Relaxed structures from a DFT study of Al substituting for Ni at the coincidence interface of NiAl(110) with Ta-terminated WC-type TaN(0001)

They can include metastable forms and reference structures, such as a clean host or a free molecule. Learned potentials proposed many of the starting structures, and made any amorphous part.

A periodic cell (Al79N60Ni77Ta80), relaxed in r2SCAN with the first 66 atoms held:
296
Lattice="-8.5906 8.0993 0 -5.7271 -12.149 0 -0.0582 0.4346 23.472" pbc="T T T"
Ni -6.718 -8.091 0.208
Ni -8.602 -3.862 0.227
Ni -9.191 -7.837 0.317
Ni -6.102 -4.305 0.259
Ni -3.56 -4.176 0.258
Ni -12.082 -3.805 0.308
Ni -11.728 -0.152 0.332
Ni -0.564 -0.095 0.284
Ni -8.913 0.208 0.302
Ni -9.167 4.173 0.252
Ni -5.968 4.305 0.345
Al -4.942 -9.923 0.364
Al -4.818 -6.424 0.356
Al -10.448 -5.653 0.384
Al -2.179 -2.166 0.442
Al -10.343 -2.115 0.378
Al -7.555 -1.764 0.414
Al -1.997 1.885 0.4
Al -10.459 2.085 0.374
Al -7.443 2.376 0.408
Al -7.668 6.096 0.378
Al -4.993 -2.033 0.492
Ni -3.462 -0.178 0.512
Ni -6.156 0.343 0.475
Al -4.598 2.141 0.517
Al -7.687 -6.005 0.758
N -4.347 -6.405 20.047
N -5.057 -9.253 20.054
N -7.192 -7.238 20.104
N -9.377 -5.212 20.108
N -6.496 -4.389 20.088
N -3.619 -3.574 20.053
N -11.529 -3.186 20.069
N -8.662 -2.391 20.101
N -5.774 -1.571 20.094
N -2.891 -0.736 20.09
N -10.801 -0.348 20.075
N -7.946 0.446 20.101
N -5.075 1.257 20.11
N -2.199 2.089 20.079
N -10.095 2.502 20.054
N -7.24 3.281 20.074
N -4.354 4.089 20.077
N -9.35 5.323 20.077
N -6.504 6.116 20.08
N -8.64 8.171 20.066
Ta -6.258 -10.439 21.516
Ta -8.389 -8.433 21.543
Ta -5.473 -7.631 21.539
Ta -10.57 -6.49 21.504
Ta -4.807 -4.744 21.475
Ta -12.706 -4.4 21.525
Ta -6.971 -2.798 21.55
Ta -4.045 -1.955 21.532
Ta -12.017 -1.556 21.528
Ta -1.183 -1.141 21.531
Ta -9.159 -0.771 21.541
Ta -11.3 1.288 21.519
Ta -8.502 2.066 21.524
Ta -5.632 2.887 21.543
Ta -10.563 4.123 21.522
Ta -7.689 4.861 21.549
Ta -7.681 -5.612 21.599
Ta -9.924 -3.611 21.555
Ta -6.274 0.002 21.598
Ta -3.388 0.92 21.597
Ni -3.377 -6.109 2.348
Al -13.411 -3.995 2.349
Ni -11.928 -1.975 2.336
Ni -6.309 -10.117 2.404
Al -4.82 -8.121 2.388
Ni -11.886 -5.944 2.383
Al -4.809 -4.058 2.409
Al -1.968 -4.044 2.376
Al -10.442 -3.926 2.386
Ni -8.96 -1.932 2.426
Al -1.968 -0.016 2.419
Al -10.432 0.051 2.369
Ni -9.018 2.121 2.378
Al -7.608 4.177 2.377
Ni -9.126 6.111 2.382
Al -7.705 -8.075 2.471
Ni -6.166 -6.079 2.531
Al -7.578 -3.97 2.453
Ni -3.465 -2.017 2.509
Ni -6.225 -1.932 2.539
Al -7.606 0.129 2.451
Al -4.807 0.067 2.519
Ni -3.344 2.05 2.529
Ni -6.155 2.142 2.499
Al -4.759 4.146 2.454
Ni -9.139 -5.996 2.576
Ni -6.222 -8.049 4.45
Ni -11.933 -3.968 4.352
Ni -9.04 -4.003 4.434
Ni -3.377 -3.98 4.425
Al -13.374 -1.97 4.377
Al -10.483 -1.964 4.4
Al -1.928 -1.988 4.449
Ni -11.909 0.036 4.372
Ni -0.52 0.03 4.38
Al -10.501 2.085 4.394
Ni -9.061 4.116 4.382
Ni -6.203 4.081 4.446
Al -7.629 6.127 4.412
Al -7.651 -10.076 4.486
Ni -9.11 -8.033 4.52
Al -10.55 -6.016 4.524
Al -7.653 -6.032 4.515
Al -4.756 -6.039 4.459
Ni -6.225 -4.027 4.48
Al -7.643 -1.967 4.517
Al -4.821 -1.969 4.538
Ni -3.366 0.034 4.515
Ni -9.057 0.065 4.458
Ni -6.227 0.077 4.542
Al -7.646 2.096 4.475
Al -4.778 2.077 4.536
Al -13.417 -3.987 6.311
Ni -6.182 -10.048 6.432
Al -4.744 -8.034 6.406
Ni -3.349 -5.981 6.435
Al -10.459 -4.001 6.38
Ni -11.926 -2.009 6.425
Al -10.512 0.06 6.426
Al -10.505 4.115 6.418
Al -7.64 -8.042 6.499
Ni -6.214 -6.031 6.513
Al -7.665 -4.002 6.541
Al -4.826 -3.975 6.458
Ni -9.094 -1.975 6.495
Ni -3.342 -1.963 6.5
Al -7.673 0.053 6.542
Al -1.903 0.059 6.467
Ni -9.097 2.089 6.469
Ni -3.336 2.086 6.531
Al -7.621 4.092 6.457
Ni -9.046 6.12 6.455
Ni -11.963 -5.966 6.591
Ni -9.099 -6.045 6.562
Ni -6.261 -1.957 6.577
Al -4.788 0.052 6.56
Ni -6.219 2.051 6.554
Al -4.807 4.089 6.552
Ni -6.128 -7.992 8.449
Ni -3.424 -3.947 8.372
Al -13.354 -1.88 8.431
Ni -11.917 0.081 8.412
Ni -0.393 0.087 8.407
Ni -9.079 4.018 8.405
Al -7.583 -10.039 8.505
Al -4.767 -5.968 8.499
Al -12.003 -4.07 8.485
Al -10.496 -1.948 8.497
Al -1.866 -1.939 8.486
Ni -9.167 0.047 8.537
Ni -3.259 0.074 8.523
Al -7.699 2.009 8.544
Al -10.573 2.063 8.469
Ni -9.006 -8.077 8.575
Al -10.495 -6.193 8.605
Al -7.617 -5.982 8.564
Ni -9.213 -4.04 8.571
Ni -6.198 -3.94 8.56
Al -7.711 -1.982 8.592
Al -4.76 -1.902 8.561
Ni -6.252 0.051 8.617
Al -4.728 2.05 8.585
Ni -6.261 3.983 8.613
Al -7.742 5.954 8.568
Al -2.014 -4.017 10.197
Ni -6.079 -9.894 10.428
Al -4.6 -8.027 10.454
Al -7.385 -7.904 10.531
Ni -11.936 -2.399 10.463
Al -1.892 0.225 10.534
Ni -6.065 -5.864 10.59
Al -13.684 -4.119 10.558
Al -7.685 -4.016 10.57
Al -4.786 -3.642 10.565
Ni -6.398 -1.769 10.649
Al -10.613 -0.165 10.557
Al -4.66 -0.088 10.579
Al -7.838 0.211 10.594
Ni -6.03 1.892 10.621
Al -7.737 3.687 10.604
Al -4.74 4.11 10.593
Ni -8.934 -6.101 10.675
Ni -3.545 -5.826 10.65
Al -10.665 -4.433 10.652
Ni -9.19 -2.139 10.682
Ni -2.953 -1.881 10.69
Ni -3.197 2.217 10.655
Ni -9.06 5.784 10.704
Ni -6.529 5.921 10.696
Ni -9.641 2.011 10.764
Ta -6.29 -10.526 12.823
Ta -11.989 -1.511 12.83
Ta -10.544 4.107 12.827
Ta -8.505 -8.447 12.904
Ta -5.612 -7.642 12.89
Ta -10.545 -6.405 12.898
Ta -7.674 -5.66 12.893
Ta -4.843 -4.871 12.928
Ta -12.617 -4.384 12.911
Ta -9.772 -3.533 12.929
Ta -6.979 -2.776 12.909
Ta -4.19 -1.992 12.868
Ta -1.237 -1.181 12.878
Ta -9.117 -0.716 12.912
Ta -6.279 0.064 12.902
Ta -3.431 0.856 12.894
Ta -11.252 1.277 12.881
Ta -8.333 2.084 12.893
Ta -5.573 2.91 12.911
Ta -7.664 4.972 12.949
N -5.076 -9.271 14.321
N -3.647 -3.592 14.319
N -11.478 -3.158 14.347
N -2.933 -0.768 14.328
N -10.789 -0.341 14.347
N -2.223 2.071 14.332
N -10.055 2.48 14.322
N -9.356 5.329 14.337
N -8.635 8.151 14.33
N -7.235 -7.246 14.361
N -4.351 -6.441 14.354
N -9.342 -5.199 14.356
N -6.501 -4.409 14.358
N -8.632 -2.351 14.376
N -5.796 -1.565 14.361
N -7.914 0.466 14.376
N -5.07 1.275 14.358
N -7.207 3.315 14.382
N -4.364 4.124 14.374
N -6.474 6.144 14.371
Ta -6.261 -10.476 15.748
Ta -10.554 4.108 15.742
Ta -8.411 -8.452 15.778
Ta -5.548 -7.647 15.764
Ta -10.55 -6.413 15.786
Ta -7.692 -5.613 15.784
Ta -4.827 -4.806 15.771
Ta -12.698 -4.386 15.77
Ta -9.833 -3.579 15.785
Ta -6.973 -2.778 15.787
Ta -4.112 -1.97 15.763
Ta -11.987 -1.558 15.754
Ta -1.251 -1.156 15.76
Ta -9.12 -0.745 15.785
Ta -6.258 0.059 15.787
Ta -3.398 0.863 15.774
Ta -11.269 1.274 15.762
Ta -8.405 2.089 15.778
Ta -5.544 2.896 15.788
Ta -7.691 4.924 15.788
N -5.067 -9.259 17.199
N -7.216 -7.233 17.221
N -4.351 -6.426 17.202
N -9.356 -5.207 17.228
N -6.503 -4.401 17.223
N -3.63 -3.583 17.2
N -11.508 -3.178 17.212
N -8.644 -2.371 17.229
N -5.78 -1.563 17.224
N -2.917 -0.75 17.213
N -10.794 -0.347 17.209
N -7.927 0.46 17.227
N -5.064 1.268 17.229
N -2.203 2.078 17.212
N -10.079 2.492 17.201
N -7.214 3.295 17.226
N -4.351 4.101 17.225
N -9.365 5.325 17.206
N -6.497 6.135 17.22
N -8.645 8.16 17.201
Ta -6.259 -10.466 18.643
Ta -5.544 -7.631 18.648
Ta -4.828 -4.796 18.638
Ta -11.989 -1.56 18.646
Ta -11.273 1.277 18.642
Ta -10.554 4.116 18.637
Ta -8.407 -8.448 18.663
Ta -10.556 -6.427 18.661
Ta -7.692 -5.614 18.684
Ta -12.704 -4.398 18.65
Ta -9.842 -3.591 18.669
Ta -6.979 -2.778 18.671
Ta -4.108 -1.958 18.656
Ta -1.246 -1.15 18.652
Ta -9.126 -0.757 18.666
Ta -6.259 0.052 18.681
Ta -3.395 0.868 18.673
Ta -8.413 2.077 18.658
Ta -5.547 2.881 18.671
Ta -7.694 4.916 18.659

A periodic cell (Al78N60Ni78Ta80), relaxed in r2SCAN with the first 66 atoms held:
296
Lattice="-8.5906 8.0993 0 -5.7271 -12.149 0 -0.0582 0.4346 23.472" pbc="T T T"
Ni -6.718 -8.091 0.208
Ni -8.602 -3.862 0.227
Ni -9.191 -7.837 0.317
Ni -6.102 -4.305 0.259
Ni -3.56 -4.176 0.258
Ni -12.082 -3.805 0.308
Ni -11.728 -0.152 0.332
Ni -0.564 -0.095 0.284
Ni -8.913 0.208 0.302
Ni -9.167 4.173 0.252
Ni -5.968 4.305 0.345
Al -4.942 -9.923 0.364
Al -4.818 -6.424 0.356
Al -10.448 -5.653 0.384
Al -2.179 -2.166 0.442
Al -10.343 -2.115 0.378
Al -7.555 -1.764 0.414
Al -1.997 1.885 0.4
Al -10.459 2.085 0.374
Al -7.443 2.376 0.408
Al -7.668 6.096 0.378
Al -4.993 -2.033 0.492
Ni -3.462 -0.178 0.512
Ni -6.156 0.343 0.475
Al -4.598 2.141 0.517
Al -7.687 -6.005 0.758
N -4.347 -6.405 20.047
N -5.057 -9.253 20.054
N -7.192 -7.238 20.104
N -9.377 -5.212 20.108
N -6.496 -4.389 20.088
N -3.619 -3.574 20.053
N -11.529 -3.186 20.069
N -8.662 -2.391 20.101
N -5.774 -1.571 20.094
N -2.891 -0.736 20.09
N -10.801 -0.348 20.075
N -7.946 0.446 20.101
N -5.075 1.257 20.11
N -2.199 2.089 20.079
N -10.095 2.502 20.054
N -7.24 3.281 20.074
N -4.354 4.089 20.077
N -9.35 5.323 20.077
N -6.504 6.116 20.08
N -8.64 8.171 20.066
Ta -6.258 -10.439 21.516
Ta -8.389 -8.433 21.543
Ta -5.473 -7.631 21.539
Ta -10.57 -6.49 21.504
Ta -4.807 -4.744 21.475
Ta -12.706 -4.4 21.525
Ta -6.971 -2.798 21.55
Ta -4.045 -1.955 21.532
Ta -12.017 -1.556 21.528
Ta -1.183 -1.141 21.531
Ta -9.159 -0.771 21.541
Ta -11.3 1.288 21.519
Ta -8.502 2.066 21.524
Ta -5.632 2.887 21.543
Ta -10.563 4.123 21.522
Ta -7.689 4.861 21.549
Ta -7.681 -5.612 21.599
Ta -9.924 -3.611 21.555
Ta -6.274 0.002 21.598
Ta -3.388 0.92 21.597
Ni -3.38 -6.101 2.349
Ni -11.928 -1.971 2.342
Ni -6.304 -10.11 2.409
Al -4.817 -8.115 2.396
Ni -11.885 -5.938 2.377
Al -13.408 -3.989 2.358
Al -4.811 -4.05 2.414
Al -1.968 -4.039 2.374
Al -10.445 -3.922 2.403
Ni -8.964 -1.926 2.431
Al -1.957 -0.01 2.429
Al -10.435 0.056 2.374
Ni -9.018 2.125 2.377
Al -7.604 4.181 2.378
Ni -9.123 6.114 2.381
Al -7.701 -8.069 2.474
Ni -6.168 -6.071 2.539
Al -7.588 -3.966 2.471
Ni -3.461 -2.008 2.512
Ni -6.227 -1.93 2.543
Al -7.606 0.133 2.452
Al -4.807 0.071 2.519
Ni -6.152 2.144 2.494
Ni -3.34 2.053 2.527
Al -4.757 4.153 2.456
Ni -9.133 -5.989 2.582
Ni -11.939 -3.953 4.381
Ni -3.367 -3.965 4.426
Al -13.375 -1.96 4.393
Al -10.484 -1.957 4.413
Al -1.922 -1.972 4.448
Ni -11.909 0.048 4.388
Ni -0.493 0.047 4.417
Al -10.497 2.093 4.397
Ni -9.066 4.127 4.376
Al -7.631 6.145 4.405
Al -7.649 -10.066 4.486
Ni -9.102 -8.023 4.521
Ni -6.224 -8.034 4.459
Al -10.539 -5.994 4.521
Al -7.652 -6.014 4.525
Al -4.75 -6.027 4.466
Ni -9.062 -3.991 4.481
Ni -6.217 -4.017 4.494
Al -7.643 -1.961 4.525
Al -4.817 -1.96 4.539
Ni -3.368 0.046 4.513
Ni -9.052 0.074 4.46
Ni -6.227 0.084 4.541
Al -7.64 2.11 4.473
Al -4.78 2.092 4.534
Ni -6.197 4.108 4.453
Ni -6.196 -10.024 6.438
Al -4.747 -8.019 6.429
Ni -3.333 -5.966 6.44
Al -13.377 -3.973 6.406
Ni -11.93 -1.963 6.417
Al -10.506 0.07 6.438
Al -10.488 4.129 6.425
Al -7.617 4.105 6.447
Ni -9.043 6.14 6.446
Al -7.642 -8.013 6.513
Ni -11.967 -5.989 6.512
Ni -6.199 -6.011 6.521
Al -10.52 -3.995 6.475
Al -7.656 -3.983 6.548
Al -4.809 -3.961 6.471
Ni -9.099 -1.972 6.506
Ni -3.333 -1.953 6.501
Al -7.668 0.062 6.545
Al -1.908 0.08 6.459
Ni -9.088 2.099 6.471
Ni -3.34 2.109 6.523
Ni -9.094 -6.013 6.576
Ni -6.242 -1.941 6.581
Al -4.778 0.07 6.562
Ni -6.216 2.063 6.558
Al -4.801 4.113 6.554
Ni -12.028 -4.015 8.433
Ni -3.388 -3.931 8.386
Al -13.361 -1.937 8.441
Ni -11.911 0.047 8.434
Ni -0.481 0.115 8.407
Ni -9.017 4.088 8.397
Al -7.595 -9.979 8.52
Ni -6.127 -7.963 8.469
Al -4.743 -5.953 8.5
Al -10.539 -2.023 8.507
Al -1.845 -1.916 8.485
Ni -9.172 0.026 8.533
Ni -3.242 0.107 8.535
Al -10.55 2.079 8.475
Al -7.664 6.095 8.534
Ni -9.038 -8 8.579
Al -10.574 -6.068 8.571
Al -7.618 -5.946 8.58
Ni -9.144 -4.014 8.566
Ni -6.172 -3.916 8.582
Al -7.699 -1.965 8.591
Al -4.737 -1.884 8.56
Ni -6.236 0.065 8.615
Al -7.7 2.022 8.554
Al -4.724 2.08 8.585
Ni -6.261 4.021 8.6
Al -10.52 4.143 10.195
Al -13.577 -4.022 10.44
Ni -6.114 -9.775 10.481
Al -4.587 -7.952 10.462
Al -7.443 -7.765 10.547
Al -10.769 -4.221 10.507
Ni -11.998 -2.21 10.456
Al -1.836 0.27 10.543
Ni -5.985 -5.816 10.598
Ni -3.467 -5.767 10.619
Al -7.681 -4.02 10.575
Al -4.724 -3.615 10.57
Ni -6.377 -1.772 10.647
Al -10.593 -0.126 10.552
Al -4.644 -0.077 10.578
Al -7.827 0.21 10.59
Ni -6.027 1.891 10.619
Al -7.697 3.721 10.596
Al -4.748 4.117 10.581
Ni -9.157 -5.969 10.698
Ni -9.169 -2.111 10.666
Ni -2.902 -1.83 10.71
Ni -3.19 2.247 10.658
Ni -8.975 5.876 10.699
Ni -6.448 5.951 10.701
Ni -9.6 2.041 10.752
Ta -6.285 -10.524 12.831
Ta -11.989 -1.505 12.829
Ta -10.553 4.107 12.825
Ta -8.499 -8.457 12.907
Ta -5.632 -7.644 12.89
Ta -10.556 -6.405 12.899
Ta -7.682 -5.667 12.883
Ta -4.846 -4.871 12.921
Ta -12.635 -4.391 12.886
Ta -9.774 -3.562 12.893
Ta -6.978 -2.778 12.904
Ta -4.19 -1.993 12.871
Ta -1.246 -1.182 12.882
Ta -9.116 -0.72 12.908
Ta -6.278 0.064 12.899
Ta -3.426 0.853 12.89
Ta -11.254 1.284 12.876
Ta -8.33 2.088 12.885
Ta -5.569 2.91 12.909
Ta -7.669 4.972 12.951
N -5.078 -9.271 14.321
N -9.346 -5.205 14.349
N -3.651 -3.592 14.319
N -11.483 -3.163 14.331
N -2.934 -0.769 14.33
N -10.79 -0.341 14.342
N -2.222 2.068 14.335
N -10.056 2.481 14.319
N -9.359 5.329 14.34
N -8.64 8.149 14.33
N -7.239 -7.247 14.362
N -4.355 -6.44 14.35
N -6.505 -4.413 14.352
N -8.639 -2.359 14.36
N -5.798 -1.567 14.359
N -7.916 0.465 14.371
N -5.069 1.273 14.356
N -7.208 3.314 14.381
N -4.365 4.121 14.374
N -6.48 6.145 14.368
Ta -6.261 -10.477 15.749
Ta -11.987 -1.561 15.749
Ta -10.556 4.107 15.741
Ta -8.413 -8.453 15.778
Ta -5.549 -7.647 15.762
Ta -10.553 -6.415 15.784
Ta -7.695 -5.614 15.78
Ta -4.83 -4.807 15.768
Ta -12.7 -4.387 15.762
Ta -9.836 -3.581 15.772
Ta -6.977 -2.78 15.782
Ta -4.115 -1.971 15.763
Ta -1.253 -1.157 15.761
Ta -9.122 -0.748 15.779
Ta -6.26 0.057 15.784
Ta -3.4 0.862 15.773
Ta -11.27 1.273 15.758
Ta -8.407 2.088 15.775
Ta -5.545 2.894 15.787
Ta -7.693 4.923 15.787
N -5.067 -9.26 17.198
N -7.217 -7.233 17.22
N -4.352 -6.427 17.201
N -9.358 -5.207 17.224
N -6.505 -4.402 17.22
N -3.631 -3.584 17.199
N -11.508 -3.18 17.207
N -8.646 -2.374 17.224
N -5.782 -1.564 17.223
N -2.919 -0.751 17.213
N -10.795 -0.349 17.206
N -7.929 0.459 17.224
N -5.066 1.266 17.229
N -2.204 2.077 17.212
N -10.08 2.491 17.199
N -7.215 3.293 17.224
N -4.353 4.101 17.225
N -9.366 5.323 17.206
N -6.498 6.135 17.218
N -8.645 8.159 17.201
Ta -6.259 -10.467 18.642
Ta -5.544 -7.631 18.648
Ta -4.829 -4.797 18.637
Ta -12.704 -4.398 18.648
Ta -11.989 -1.56 18.644
Ta -11.273 1.276 18.641
Ta -10.555 4.115 18.637
Ta -8.408 -8.448 18.663
Ta -10.556 -6.427 18.659
Ta -7.693 -5.614 18.682
Ta -9.842 -3.591 18.665
Ta -6.981 -2.778 18.669
Ta -4.109 -1.958 18.656
Ta -1.246 -1.15 18.652
Ta -9.127 -0.758 18.664
Ta -6.26 0.051 18.679
Ta -3.396 0.868 18.673
Ta -8.413 2.076 18.656
Ta -5.547 2.88 18.67
Ta -7.695 4.916 18.659

A slab (Al79N60Ni77Ta80), relaxed in r2SCAN with the first 66 atoms held:
296
Lattice="-8.5906 8.0993 0 -5.7271 -12.149 0 0 0 34.22" pbc="T T F"
N -5.776 -12.077 13.678
N -7.926 -10.06 13.691
N -5.057 -9.253 13.666
N -7.192 -7.238 13.715
N -4.347 -6.405 13.658
N -9.377 -5.212 13.719
N -6.496 -4.389 13.7
N -3.619 -3.574 13.664
N -11.529 -3.186 13.681
N -8.662 -2.391 13.712
N -5.774 -1.571 13.706
N -2.891 -0.736 13.701
N -10.801 -0.348 13.687
N -7.946 0.446 13.712
N -5.075 1.257 13.721
N -10.095 2.502 13.665
N -7.24 3.281 13.685
N -4.354 4.089 13.689
N -9.35 5.323 13.689
N -6.504 6.116 13.692
Ta -6.258 -10.439 15.127
Ta -10.57 -6.49 15.116
Ta -4.807 -4.744 15.087
Ta -12.706 -4.4 15.136
Ta -1.972 -3.976 15.134
Ta -4.045 -1.955 15.143
Ta -12.017 -1.556 15.139
Ta -1.183 -1.141 15.142
Ta -11.3 1.288 15.13
Ta -8.502 2.066 15.136
Ta -8.389 -8.433 15.154
Ta -5.473 -7.631 15.151
Ta -7.681 -5.612 15.211
Ta -9.924 -3.611 15.167
Ta -6.971 -2.798 15.161
Ta -9.159 -0.771 15.153
Ta -6.274 0.002 15.209
Ta -3.388 0.92 15.209
Ta -5.632 2.887 15.154
Ta -7.689 4.861 15.161
Ni -6.776 -7.657 17.292
Ni -6.16 -3.87 17.343
Ni -3.618 -3.742 17.341
Ni -8.66 -3.427 17.311
Ni -9.226 4.608 17.335
Al -5 -9.488 17.447
Ni -9.249 -7.402 17.401
Al -4.876 -5.99 17.439
Ni -12.14 -3.371 17.392
Ni -11.786 0.283 17.415
Ni -0.622 0.339 17.368
Ni -8.971 0.642 17.386
Ni -6.026 4.74 17.429
Al -7.783 -9.829 17.483
Al -10.506 -5.218 17.467
Al -10.401 -1.681 17.462
Al -2.237 -1.731 17.526
Al -7.613 -1.33 17.498
Al -10.517 2.52 17.458
Al -7.501 2.811 17.491
Al -7.726 6.531 17.461
Al -5.051 -1.598 17.575
Ni -3.52 0.257 17.595
Ni -6.215 0.777 17.558
Al -4.656 2.576 17.6
Al -7.745 -5.571 17.841
Al -3.182 -5.188 4.465
Ta -6.27 -10.471 6.501
Ta -8.406 -8.456 6.508
Ta -5.552 -7.651 6.494
Ta -10.552 -6.431 6.502
Ta -7.697 -5.613 6.508
Ta -4.884 -4.789 6.503
Ta -12.706 -4.402 6.5
Ta -1.924 -3.954 6.5
Ta -9.836 -3.592 6.508
Ta -6.978 -2.775 6.506
Ta -4.112 -1.956 6.497
Ta -11.982 -1.576 6.503
Ta -1.245 -1.153 6.505
Ta -9.118 -0.763 6.505
Ta -6.248 0.061 6.512
Ta -3.402 0.866 6.512
Ta -11.254 1.216 6.497
Ta -8.386 2.076 6.497
Ta -5.539 2.885 6.511
Ta -7.685 4.921 6.505
N -5.782 -12.094 7.97
N -5.071 -9.263 7.965
N -10.078 -8.045 7.977
N -7.219 -7.238 7.971
N -4.358 -6.432 7.954
N -12.223 -6.021 7.973
N -9.361 -5.211 7.977
N -6.517 -4.396 7.979
N -3.637 -3.577 7.957
N -11.508 -3.188 7.973
N -8.644 -2.375 7.977
N -5.783 -1.559 7.974
N -2.921 -0.748 7.972
N -10.786 -0.368 7.973
N -7.923 0.459 7.972
N -5.065 1.271 7.984
N -2.205 2.08 7.978
N -10.065 2.482 7.955
N -7.207 3.292 7.971
N -9.347 5.332 7.973
Ta -6.262 -10.47 9.377
Ta -8.41 -8.447 9.386
Ta -5.547 -7.636 9.374
Ta -10.557 -6.424 9.383
Ta -7.696 -5.613 9.389
Ta -4.829 -4.801 9.372
Ta -12.704 -4.398 9.377
Ta -1.966 -3.992 9.37
Ta -9.841 -3.59 9.386
Ta -6.979 -2.776 9.388
Ta -4.114 -1.965 9.38
Ta -11.989 -1.564 9.378
Ta -1.25 -1.154 9.381
Ta -9.124 -0.754 9.385
Ta -6.261 0.057 9.392
Ta -3.398 0.869 9.39
Ta -11.273 1.274 9.37
Ta -8.408 2.08 9.378
Ta -5.545 2.89 9.389
Ta -7.691 4.916 9.381
N -5.782 -12.09 10.821
N -7.933 -10.067 10.831
N -5.068 -9.255 10.819
N -7.216 -7.229 10.833
N -4.351 -6.42 10.812
N -9.36 -5.212 10.836
N -6.505 -4.399 10.83
N -3.634 -3.582 10.815
N -11.51 -3.185 10.825
N -8.648 -2.376 10.833
N -5.783 -1.563 10.836
N -2.919 -0.748 10.831
N -10.793 -0.349 10.822
N -7.929 0.457 10.833
N -5.067 1.267 10.841
N -10.079 2.487 10.815
N -7.216 3.29 10.829
N -4.353 4.1 10.832
N -9.361 5.324 10.821
N -6.499 6.127 10.825
Ta -4.83 -4.795 12.248
Ta -6.259 -10.466 12.26
Ta -8.408 -8.447 12.274
Ta -5.544 -7.629 12.26
Ta -10.557 -6.429 12.268
Ta -7.693 -5.613 12.293
Ta -12.704 -4.401 12.261
Ta -1.963 -3.984 12.252
Ta -9.842 -3.593 12.277
Ta -6.981 -2.778 12.279
Ta -4.109 -1.957 12.27
Ta -11.988 -1.561 12.26
Ta -1.246 -1.15 12.267
Ta -9.127 -0.759 12.274
Ta -6.261 0.051 12.29
Ta -3.397 0.869 12.287
Ta -11.273 1.277 12.253
Ta -8.413 2.075 12.266
Ta -5.548 2.88 12.278
Ta -7.694 4.913 12.267
Ni -3.434 -5.668 19.438
Al -13.469 -3.558 19.446
Ni -11.997 -1.54 19.42
Ni -6.351 -9.674 19.488
Al -4.866 -7.68 19.483
Al -10.543 -7.565 19.535
Ni -11.956 -5.512 19.452
Al -4.854 -3.611 19.502
Al -2.029 -3.606 19.463
Al -10.519 -3.491 19.487
Ni -9.03 -1.501 19.508
Al -2.006 0.428 19.514
Al -10.504 0.482 19.461
Al -7.673 0.564 19.531
Ni -9.096 2.552 19.461
Al -7.681 4.611 19.461
Ni -9.188 6.55 19.456
Al -7.743 -7.631 19.557
Ni -6.2 -5.627 19.619
Al -7.639 -3.533 19.556
Ni -3.508 -1.567 19.587
Ni -6.281 -1.495 19.618
Al -4.859 0.51 19.598
Ni -3.379 2.488 19.601
Ni -6.219 2.582 19.571
Ni -9.194 -5.554 19.653
Al -4.842 -9.63 21.497
Ni -6.252 -7.589 21.541
Ni -9.134 -3.572 21.548
Ni -12.023 -3.532 21.477
Ni -3.41 -3.525 21.527
Al -10.562 -1.537 21.502
Al -1.972 -1.537 21.539
Ni -11.975 0.47 21.484
Ni -9.143 0.497 21.534
Ni -0.545 0.489 21.516
Al -10.575 2.521 21.514
Al -7.728 2.533 21.545
Ni -9.15 4.547 21.467
Ni -6.286 4.525 21.523
Al -7.713 6.572 21.492
Al -7.687 -9.625 21.572
Ni -9.141 -7.576 21.581
Al -10.618 -5.565 21.572
Al -7.682 -5.576 21.587
Al -4.783 -5.59 21.582
Ni -6.24 -3.571 21.577
Al -7.709 -1.53 21.585
Al -4.854 -1.522 21.608
Ni -6.286 0.521 21.598
Ni -3.398 0.486 21.59
Al -4.827 2.527 21.586
Al -13.427 -3.551 23.539
Al -10.593 -3.558 23.544
Al -1.962 -3.55 23.548
Al -10.578 0.496 23.549
Al -7.724 4.538 23.534
Ni -6.247 -9.612 23.567
Al -7.689 -7.592 23.568
Al -4.817 -7.593 23.553
Ni -12.035 -5.596 23.562
Ni -9.16 -5.583 23.579
Ni -6.232 -5.563 23.621
Al -7.712 -3.557 23.57
Al -4.816 -3.546 23.588
Ni -12.003 -1.53 23.553
Ni -9.163 -1.54 23.573
Ni -6.278 -1.536 23.606
Ni -3.38 -1.507 23.596
Al -7.724 0.489 23.574
Al -4.836 0.499 23.593
Al -1.954 0.51 23.572
Ni -9.167 2.509 23.592
Ni -6.286 2.51 23.574
Ni -3.396 2.54 23.584
Al -4.862 4.543 23.568
Ni -9.121 6.58 23.562
Ni -3.385 -5.564 23.652
Ni -6.253 -11.644 25.573
Al -7.696 -9.619 25.59
Al -4.842 -9.616 25.594
Ni -9.148 -7.599 25.564
Ni -6.264 -7.577 25.56
Al -10.596 -5.577 25.581
Al -7.732 -5.575 25.576
Ni -9.164 -3.559 25.561
Ni -6.279 -3.565 25.57
Ni -12.011 -3.534 25.567
Ni -3.383 -3.533 25.576
Al -10.577 -1.527 25.591
Al -7.72 -1.536 25.595
Al -4.836 -1.529 25.609
Al -1.947 -1.526 25.606
Ni -11.993 0.492 25.568
Ni -9.145 0.505 25.57
Ni -6.281 0.49 25.579
Ni -3.388 0.481 25.581
Al -7.692 2.515 25.575
Al -4.835 2.511 25.589
Ni -9.12 4.533 25.558
Ni -6.286 4.533 25.564
Al -7.701 6.571 25.59
Al -4.795 -5.569 25.705
Al -10.589 2.528 25.702
Ni -6.301 -9.635 27.508
Ni -11.993 -5.566 27.511
Ni -9.174 -5.572 27.496
Ni -6.379 -5.574 27.49
Ni -3.393 -1.6 27.524
Ni -12.002 -1.45 27.52
Ni -9.133 -1.53 27.506
Ni -6.296 -1.529 27.506
Ni -9.022 2.521 27.504
Ni -6.252 2.51 27.503
Ni -3.415 2.509 27.502
Ni -9.086 6.59 27.518
Al -4.894 -7.592 27.646
Al -4.882 -3.559 27.643
Al -1.909 -3.555 27.649
Al -10.528 0.514 27.65
Al -7.728 -7.607 27.695
Al -13.414 -3.52 27.692
Al -10.588 -3.526 27.691
Al -7.733 -3.549 27.7
Al -7.69 0.487 27.711
Al -4.824 0.468 27.689
Al -1.979 0.475 27.691
Al -4.845 4.542 27.686
Al -7.678 4.552 27.709
